Relaxed structures from a DFT study of C on Al's site next to F on O's site in Al2O3 (R-3c)

They can include metastable forms and reference structures, such as a clean host or a free molecule. Learned potentials proposed many of the starting structures, and made any amorphous part.

A periodic cell (Al75CFO113), relaxed in r2SCAN:
190
Lattice="4.7594 10.9914 -4.332 7.1392 -9.6175 -4.332 -11.8986 -1.3739 -4.332" pbc="T T T"
O -0.715 -1.486 -11.915
O 1.666 0.12 -11.919
O -0.917 1.38 -11.91
Al 0.005 0.006 -11.07
Al -0.005 -2.756 -10.582
Al -2.388 1.374 -10.589
Al 2.388 1.386 -10.535
O -4.007 -1.254 -9.803
O 0.728 -1.264 -9.753
O 5.502 -1.273 -9.767
O -1.456 0.005 -9.751
O 3.284 -0.007 -9.759
O 5.49 1.281 -9.763
O -1.651 -5.392 -9.743
O -3.836 -4.121 -9.748
O 0.911 -4.143 -9.745
O -1.652 -2.86 -9.744
O 3.092 -2.893 -9.72
O -4.043 1.268 -9.745
O 0.724 1.27 -9.743
O -1.658 2.867 -9.746
O 3.085 2.894 -9.719
O -3.847 4.124 -9.744
O 0.9 4.153 -9.741
O -1.668 5.409 -9.742
Al -4.76 -5.485 -8.903
Al -0.013 -5.489 -8.892
Al -2.39 -1.368 -8.915
Al 2.382 -1.374 -8.907
Al 7.138 -1.377 -8.919
Al -4.771 2.748 -8.907
Al 4.759 2.744 -8.91
Al -0.005 2.761 -8.91
Al -2.416 6.844 -8.856
Al -4.765 0.001 -8.45
Al 4.762 -0.003 -8.526
Al -4.774 -8.225 -8.415
Al -2.395 -4.1 -8.41
Al 2.375 -4.124 -8.408
Al -0.005 0 -8.422
Al 9.527 -0.005 -8.412
Al -2.391 4.105 -8.42
Al 2.378 4.133 -8.411
Al -4.791 8.205 -8.386
O -5.644 -1.348 -7.714
O -3.145 -8.323 -7.569
O -5.499 -6.737 -7.58
O -0.752 -6.727 -7.566
O -3.319 -5.469 -7.569
O 1.45 -5.505 -7.58
O -5.518 -4.197 -7.553
O -0.736 -4.222 -7.577
O 4.038 -4.247 -7.589
O 6.42 -2.651 -7.599
O -3.131 -2.621 -7.578
O 1.64 -2.636 -7.583
O -0.925 -1.372 -7.582
O 3.837 -1.37 -7.603
O 8.608 -1.388 -7.589
O -3.107 -0.107 -7.595
O 1.644 -0.112 -7.58
O 6.411 -0.115 -7.614
O -0.736 1.488 -7.584
O 4.031 1.486 -7.61
O 8.797 1.492 -7.586
O -3.319 2.726 -7.581
O 1.449 2.751 -7.582
O 6.219 2.751 -7.581
O -5.501 3.985 -7.565
O -0.737 4.011 -7.581
O 4.029 4.015 -7.574
O 8.793 4.012 -7.579
O -7.872 5.597 -7.577
O -3.117 5.562 -7.568
O 1.644 5.619 -7.583
O -5.696 6.839 -7.572
O -0.936 6.88 -7.587
O -0.988 -9.473 -7.49
O -5.523 1.448 -7.542
O -3.201 8.009 -7.5
Al -2.379 9.617 -7.053
Al 4.763 -2.743 -6.764
Al -4.865 -2.626 -6.778
Al 2.397 1.368 -6.779
Al 7.126 1.359 -6.756
Al -7.146 -6.864 -6.74
Al 2.384 -6.874 -6.732
Al -2.413 -6.848 -6.72
Al 9.518 -2.753 -6.736
Al 0 -2.738 -6.737
Al -7.143 1.352 -6.68
Al -2.384 1.358 -6.744
Al -4.762 5.469 -6.722
Al -0.008 5.501 -6.742
Al 4.765 5.49 -6.737
Al 4.764 -5.498 -6.257
Al -4.783 -5.449 -6.255
Al -2.397 -1.385 -6.272
Al 2.399 -1.37 -6.254
Al 7.146 -1.374 -6.28
Al -9.519 2.75 -6.261
Al -4.76 2.724 -6.252
Al -0.009 2.747 -6.267
Al 4.757 2.733 -6.264
Al 2.393 6.871 -6.254
Al 7.137 6.879 -6.267
Al 2.387 -9.632 -6.206
Al -0.009 -5.485 -6.244
Al -2.395 6.871 -6.211
O 3.297 -2.786 -5.469
O 5.505 -1.52 -5.469
O 3.116 -8.133 -5.409
O 0.917 -6.867 -5.419
O 5.692 -6.876 -5.416
O -1.667 -5.584 -5.412
O 3.11 -5.616 -5.418
O 7.873 -5.604 -5.415
O -8.777 -3.997 -5.419
O -4.099 -3.958 -5.393
O 0.726 -4.009 -5.411
O 5.496 -4.025 -5.416
O -1.461 -2.74 -5.411
O -4.051 -1.477 -5.418
O 0.74 -1.484 -5.408
O -1.658 0.101 -5.418
O 3.121 0.135 -5.409
O -8.588 1.363 -5.42
O -3.852 1.353 -5.409
O 0.898 1.359 -5.427
O 5.654 1.369 -5.42
O -6.411 2.567 -5.381
O -1.659 2.628 -5.417
O 3.09 2.639 -5.428
O -4.042 4.207 -5.407
O 0.726 4.228 -5.419
O 5.481 4.225 -5.407
O -1.459 5.486 -5.417
O 3.304 5.493 -5.408
O 0.736 6.755 -5.426
O 5.495 6.756 -5.41
O 3.138 8.356 -5.417
O 0.964 9.618 -5.391
O -6.375 -2.556 -5.315
O -8.546 -1.428 -5.329
O -6.495 -0.088 -5.325
C -7.147 -1.369 -4.833
Al 4.771 -8.251 -4.572
Al -2.387 -4.106 -4.575
Al 2.383 -4.124 -4.582
Al -0.017 -0.021 -4.577
Al -2.385 4.116 -4.572
Al 2.377 4.122 -4.578
Al 4.773 8.241 -4.574
Al 4.818 -0.097 -4.523
Al -9.527 0.048 -4.515
Al -4.715 -0.015 -4.523
Al 2.298 1.377 -4.177
Al 2.382 -6.872 -4.085
Al -4.713 -2.751 -4.056
Al 0.02 -2.755 -4.079
Al 4.751 -2.768 -4.117
Al -2.36 1.378 -4.086
Al 0.002 5.488 -4.095
Al 4.753 5.484 -4.082
Al -7.152 1.42 -4.015
O 4.005 -1.31 -3.402
O 3.832 -4.135 -3.258
O -0.701 1.257 -3.253
F 3.956 1.376 -3.319
O 1.653 2.85 -3.26
O -0.916 4.111 -3.252
O 1.656 5.374 -3.251
O 1.649 -5.388 -3.25
O -0.913 -4.126 -3.244
O -3.073 -2.853 -3.241
O 1.666 -2.857 -3.244
O -5.334 -1.273 -3.166
O -0.693 -1.261 -3.239
O -3.256 0.019 -3.236
O 1.52 0.017 -3.216
O -5.485 1.251 -3.247
O -3.104 2.851 -3.246
O 3.844 4.095 -3.235
Al 2.524 -1.365 -2.451
Al -2.349 -1.359 -2.392
Al 0.008 2.746 -2.405
Al 0.05 -0.002 -1.92
O 1.001 -1.342 -1.065
O -1.613 -0.11 -1.078
O 0.76 1.487 -1.078
